Relaxed structures from a DFT study of AlCl2F adsorbed on Al-terminated Al3Ta(110)

They can include metastable forms and reference structures, such as a clean host or a free molecule. Learned potentials proposed many of the starting structures, and made any amorphous part.

A slab (Al67Cl2FTa18), relaxed in rev-vdW-DF2 with the first 48 atoms held:
88
Lattice="10.8783 0 0 -2.7196 12.8247 0 0 0 25" pbc="T T F"
Al 1.36 2.138 6
Al 4.079 2.138 6
Al 6.799 2.138 6
Al 9.518 2.138 6
Al -1.36 6.412 6
Al 1.36 6.412 6
Al 4.079 6.412 6
Al 6.799 6.412 6
Al -1.36 10.687 6
Al 1.36 10.687 6
Al 4.079 10.687 6
Al 6.799 10.687 6
Al 0 0 7.36
Ta 2.72 0 7.36
Al 5.439 0 7.36
Ta 8.159 0 7.36
Ta 0 4.275 7.36
Al 2.72 4.275 7.36
Ta 5.439 4.275 7.36
Al 8.159 4.275 7.36
Al 0 8.55 7.36
Ta 2.72 8.55 7.36
Al 5.439 8.55 7.36
Ta 8.159 8.55 7.36
Al 1.36 2.138 8.72
Al 4.079 2.138 8.72
Al 6.799 2.138 8.72
Al 9.518 2.138 8.72
Al -1.36 6.412 8.72
Al 1.36 6.412 8.72
Al 4.079 6.412 8.72
Al 6.799 6.412 8.72
Al -1.36 10.687 8.72
Al 1.36 10.687 8.72
Al 4.079 10.687 8.72
Al 6.799 10.687 8.72
Ta 0 0 10.079
Al 2.72 0 10.079
Ta 5.439 0 10.079
Al 8.159 0 10.079
Al 0 4.275 10.079
Ta 2.72 4.275 10.079
Al 5.439 4.275 10.079
Ta 8.159 4.275 10.079
Ta 0 8.55 10.079
Al 2.72 8.55 10.079
Ta 5.439 8.55 10.079
Al 8.159 8.55 10.079
Al 1.363 2.134 11.402
Al 4.081 2.14 11.435
Al 6.798 2.138 11.386
Al 9.52 2.135 11.409
Al -1.357 6.417 11.412
Al 1.364 6.417 11.403
Al 4.079 6.412 11.427
Al 6.798 6.411 11.389
Al -1.361 10.689 11.413
Al 1.359 10.69 11.418
Al 4.078 10.684 11.419
Al 6.798 10.686 11.413
Ta 2.713 0.011 12.796
Ta 8.157 0.002 12.789
Ta 0.008 4.277 12.776
Ta 5.455 4.274 12.819
Ta 2.713 8.538 12.792
Ta 8.158 8.553 12.789
Al 5.434 0.013 13.04
Al 2.724 4.274 12.984
Al 8.187 4.273 12.962
Al 5.433 8.538 13.034
Al -0.006 8.559 13.003
Al 8.152 12.817 12.997
Al 1.324 2.127 14.024
Al 6.852 2.136 13.998
Al 9.531 2.139 14.046
Al 1.334 6.422 14.025
Al 6.839 6.416 13.994
Al -1.352 6.41 14.054
Al 4.05 6.434 14.143
Al -1.356 10.697 14.052
Al 1.362 10.686 14.058
Al 4.073 10.682 14.06
Al 6.793 10.687 14.053
Al 4.021 2.103 14.15
Al 5.323 4.154 15.543
F 4.181 2.753 15.922
Cl 4.18 5.888 16.524
Cl 6.971 3.707 16.875

A slab (Al67Cl2FTa18), relaxed in rev-vdW-DF2 with the first 48 atoms held:
88
Lattice="10.8783 0 0 -2.7196 12.8247 0 0 0 25" pbc="T T F"
Al 1.36 2.138 6
Al 4.079 2.138 6
Al 6.799 2.138 6
Al 9.518 2.138 6
Al -1.36 6.412 6
Al 1.36 6.412 6
Al 4.079 6.412 6
Al 6.799 6.412 6
Al -1.36 10.687 6
Al 1.36 10.687 6
Al 4.079 10.687 6
Al 6.799 10.687 6
Al 0 0 7.36
Ta 2.72 0 7.36
Al 5.439 0 7.36
Ta 8.159 0 7.36
Ta 0 4.275 7.36
Al 2.72 4.275 7.36
Ta 5.439 4.275 7.36
Al 8.159 4.275 7.36
Al 0 8.55 7.36
Ta 2.72 8.55 7.36
Al 5.439 8.55 7.36
Ta 8.159 8.55 7.36
Al 1.36 2.138 8.72
Al 4.079 2.138 8.72
Al 6.799 2.138 8.72
Al 9.518 2.138 8.72
Al -1.36 6.412 8.72
Al 1.36 6.412 8.72
Al 4.079 6.412 8.72
Al 6.799 6.412 8.72
Al -1.36 10.687 8.72
Al 1.36 10.687 8.72
Al 4.079 10.687 8.72
Al 6.799 10.687 8.72
Ta 0 0 10.079
Al 2.72 0 10.079
Ta 5.439 0 10.079
Al 8.159 0 10.079
Al 0 4.275 10.079
Ta 2.72 4.275 10.079
Al 5.439 4.275 10.079
Ta 8.159 4.275 10.079
Ta 0 8.55 10.079
Al 2.72 8.55 10.079
Ta 5.439 8.55 10.079
Al 8.159 8.55 10.079
Al 1.359 2.137 11.386
Al 4.081 2.135 11.409
Al 6.802 2.134 11.402
Al 9.52 2.14 11.435
Al 1.359 6.411 11.389
Al 4.082 6.417 11.412
Al 6.803 6.417 11.403
Al 9.517 6.412 11.427
Al -1.361 10.684 11.419
Al 1.359 10.686 11.413
Al 4.078 10.689 11.413
Al 6.798 10.69 11.418
Ta 2.717 0.002 12.79
Ta 8.152 0.011 12.796
Ta 0.015 4.274 12.818
Ta 5.447 4.277 12.776
Ta 8.152 8.538 12.792
Ta 2.718 8.553 12.789
Al 10.873 0.013 13.04
Al 2.747 4.273 12.963
Al 8.163 4.275 12.984
Al -0.006 8.538 13.034
Al 5.433 8.559 13.003
Al 2.713 12.817 12.997
Al 1.412 2.137 13.998
Al 4.092 2.139 14.046
Al 6.763 2.127 14.024
Al 1.4 6.417 13.994
Al 6.774 6.422 14.025
Al 4.087 6.41 14.054
Al 9.489 6.434 14.141
Al -1.366 10.682 14.06
Al 1.354 10.687 14.053
Al 4.083 10.697 14.052
Al 6.801 10.686 14.058
Al 9.46 2.103 14.151
Al -0.118 4.156 15.541
F 9.62 2.756 15.922
Cl 9.615 5.891 16.521
Cl 1.531 3.713 16.873

A slab (Al67Cl2FTa18), relaxed in rev-vdW-DF2 with the first 48 atoms held:
88
Lattice="10.8783 0 0 -2.7196 12.8247 0 0 0 25" pbc="T T F"
Al 1.36 2.138 6
Al 4.079 2.138 6
Al 6.799 2.138 6
Al 9.518 2.138 6
Al -1.36 6.412 6
Al 1.36 6.412 6
Al 4.079 6.412 6
Al 6.799 6.412 6
Al -1.36 10.687 6
Al 1.36 10.687 6
Al 4.079 10.687 6
Al 6.799 10.687 6
Al 0 0 7.36
Ta 2.72 0 7.36
Al 5.439 0 7.36
Ta 8.159 0 7.36
Ta 0 4.275 7.36
Al 2.72 4.275 7.36
Ta 5.439 4.275 7.36
Al 8.159 4.275 7.36
Al 0 8.55 7.36
Ta 2.72 8.55 7.36
Al 5.439 8.55 7.36
Ta 8.159 8.55 7.36
Al 1.36 2.138 8.72
Al 4.079 2.138 8.72
Al 6.799 2.138 8.72
Al 9.518 2.138 8.72
Al -1.36 6.412 8.72
Al 1.36 6.412 8.72
Al 4.079 6.412 8.72
Al 6.799 6.412 8.72
Al -1.36 10.687 8.72
Al 1.36 10.687 8.72
Al 4.079 10.687 8.72
Al 6.799 10.687 8.72
Ta 0 0 10.079
Al 2.72 0 10.079
Ta 5.439 0 10.079
Al 8.159 0 10.079
Al 0 4.275 10.079
Ta 2.72 4.275 10.079
Al 5.439 4.275 10.079
Ta 8.159 4.275 10.079
Ta 0 8.55 10.079
Al 2.72 8.55 10.079
Ta 5.439 8.55 10.079
Al 8.159 8.55 10.079
Al 1.359 2.137 11.412
Al 4.078 2.14 11.412
Al 6.797 2.139 11.416
Al 9.518 2.133 11.419
Al -1.361 6.415 11.383
Al 1.362 6.41 11.413
Al 4.083 6.409 11.402
Al 6.799 6.414 11.431
Al -1.362 10.685 11.384
Al 1.363 10.691 11.411
Al 4.084 10.69 11.402
Al 6.798 10.684 11.431
Ta 2.718 0.003 12.786
Ta -0.002 4.272 12.787
Ta 5.431 4.284 12.784
Ta 8.174 8.549 12.843
Ta 2.729 8.55 12.779
Ta 5.432 12.813 12.787
Al 5.433 0.012 13.001
Al 2.713 4.266 12.999
Al 8.152 4.277 13.025
Al 0.03 8.55 12.968
Al 5.445 8.549 13.008
Al 8.15 12.817 13.023
Al -1.314 6.396 13.982
Al 4.054 6.397 14.024
Al -1.312 10.704 13.984
Al 4.052 10.7 14.023
Al 1.356 2.134 14.053
Al 4.085 2.148 14.051
Al 6.799 2.137 14.057
Al 9.51 2.129 14.061
Al 1.373 6.412 14.054
Al 6.761 6.369 14.15
Al 1.372 10.688 14.052
Al 6.763 10.725 14.151
Al 8.153 8.546 15.587
Cl 6.928 6.776 16.494
Cl 6.91 10.304 16.493
F -1.362 8.552 16.579

A slab (Al67Cl2FTa18), relaxed in rev-vdW-DF2 with the first 48 atoms held:
88
Lattice="10.8783 0 0 -2.7196 12.8247 0 0 0 25" pbc="T T F"
Al 1.36 2.138 6
Al 4.079 2.138 6
Al 6.799 2.138 6
Al 9.518 2.138 6
Al -1.36 6.412 6
Al 1.36 6.412 6
Al 4.079 6.412 6
Al 6.799 6.412 6
Al -1.36 10.687 6
Al 1.36 10.687 6
Al 4.079 10.687 6
Al 6.799 10.687 6
Al 0 0 7.36
Ta 2.72 0 7.36
Al 5.439 0 7.36
Ta 8.159 0 7.36
Ta 0 4.275 7.36
Al 2.72 4.275 7.36
Ta 5.439 4.275 7.36
Al 8.159 4.275 7.36
Al 0 8.55 7.36
Ta 2.72 8.55 7.36
Al 5.439 8.55 7.36
Ta 8.159 8.55 7.36
Al 1.36 2.138 8.72
Al 4.079 2.138 8.72
Al 6.799 2.138 8.72
Al 9.518 2.138 8.72
Al -1.36 6.412 8.72
Al 1.36 6.412 8.72
Al 4.079 6.412 8.72
Al 6.799 6.412 8.72
Al -1.36 10.687 8.72
Al 1.36 10.687 8.72
Al 4.079 10.687 8.72
Al 6.799 10.687 8.72
Ta 0 0 10.079
Al 2.72 0 10.079
Ta 5.439 0 10.079
Al 8.159 0 10.079
Al 0 4.275 10.079
Ta 2.72 4.275 10.079
Al 5.439 4.275 10.079
Ta 8.159 4.275 10.079
Ta 0 8.55 10.079
Al 2.72 8.55 10.079
Ta 5.439 8.55 10.079
Al 8.159 8.55 10.079
Al 1.363 2.141 11.411
Al 4.084 2.141 11.403
Al 6.798 2.135 11.43
Al 9.517 2.136 11.384
Al -1.36 6.412 11.412
Al 1.358 6.415 11.412
Al 4.078 6.415 11.416
Al 6.798 6.409 11.419
Al -1.358 10.685 11.413
Al 1.363 10.684 11.402
Al 4.079 10.69 11.431
Al 6.798 10.69 11.384
Ta 2.729 0.002 12.779
Ta 8.174 0.001 12.843
Ta -0.001 4.279 12.786
Ta 5.431 4.265 12.787
Ta 8.157 8.549 12.787
Ta 2.711 8.56 12.784
Al 0.03 0.002 12.968
Al 5.446 0.001 13.009
Al 2.714 4.288 13.001
Al 8.151 4.268 13.023
Al -0.007 8.542 12.998
Al 5.432 8.554 13.026
Al 4.052 2.152 14.025
Al 9.566 2.156 13.983
Al 1.335 10.673 14.024
Al 6.846 10.673 13.982
Al 1.372 2.139 14.053
Al 6.763 2.178 14.15
Al 1.365 6.425 14.05
Al 4.08 6.413 14.057
Al 6.791 6.405 14.061
Al 9.515 6.41 14.053
Al 4.043 10.647 14.149
Al -1.346 10.688 14.054
Al 8.152 0.001 15.587
Cl 6.925 1.769 16.493
Cl 4.193 11.063 16.491
F 6.797 12.819 16.576
